Relaxed crystal structures

ErAg2In (Fm-3m), relaxed in r2SCAN:
{"group": "Fm-3m", "cell": {"a": 6.897}, "sites": [["Er", "4a", 0, 0, 0], ["Ag", "8c", 0.25, 0.25, 0.25], ["In", "4b", 0.5, 0.5, 0.5]]}

Li2CaIn (Fm-3m), relaxed in r2SCAN:
{"group": "Fm-3m", "cell": {"a": 7.068}, "sites": [["Ca", "4a", 0, 0, 0], ["Li", "8c", 0.25, 0.25, 0.25], ["In", "4b", 0.5, 0.5, 0.5]]}

LiSc2In (Fm-3m), relaxed in r2SCAN:
{"group": "Fm-3m", "cell": {"a": 7.018}, "sites": [["Li", "4a", 0, 0, 0], ["Sc", "8c", 0.25, 0.25, 0.25], ["In", "4b", 0.5, 0.5, 0.5]]}

Sc2MgIn (Fm-3m), relaxed in r2SCAN:
{"group": "Fm-3m", "cell": {"a": 7.096}, "sites": [["Mg", "4a", 0, 0, 0], ["Sc", "8c", 0.25, 0.25, 0.25], ["In", "4b", 0.5, 0.5, 0.5]]}

Li2ThIn (Fm-3m), relaxed in r2SCAN:
{"group": "Fm-3m", "cell": {"a": 6.976}, "sites": [["Th", "4a", 0, 0, 0], ["Li", "8c", 0.25, 0.25, 0.25], ["In", "4b", 0.5, 0.5, 0.5]]}

Li2ThCd (Fm-3m), relaxed in r2SCAN:
{"group": "Fm-3m", "cell": {"a": 6.992}, "sites": [["Th", "4a", 0, 0, 0], ["Li", "8c", 0.25, 0.25, 0.25], ["Cd", "4b", 0.5, 0.5, 0.5]]}

Li2LaCd (Fm-3m), relaxed in r2SCAN:
{"group": "Fm-3m", "cell": {"a": 7.196}, "sites": [["La", "4a", 0, 0, 0], ["Li", "8c", 0.25, 0.25, 0.25], ["Cd", "4b", 0.5, 0.5, 0.5]]}

Li2LaIn (P63/mmc), relaxed in r2SCAN:
{"group": "P6_3/mmc", "cell": {"a": 4.865, "c": 9.201}, "sites": [["In", "2a", 0, 0, 0], ["La", "2c", "1/3", "2/3", 0.25], ["Li", "4f", "1/3", "2/3", 0.5776]]}

Li2LaIn (F-43m), relaxed in r2SCAN:
{"group": "F-43m", "cell": {"a": 7.409}, "sites": [["In", "4a", 0, 0, 0], ["Li", "4b", 0.5, 0.5, 0.5], ["La", "4c", 0.25, 0.25, 0.25], ["Li", "4d", 0.75, 0.75, 0.75]]}
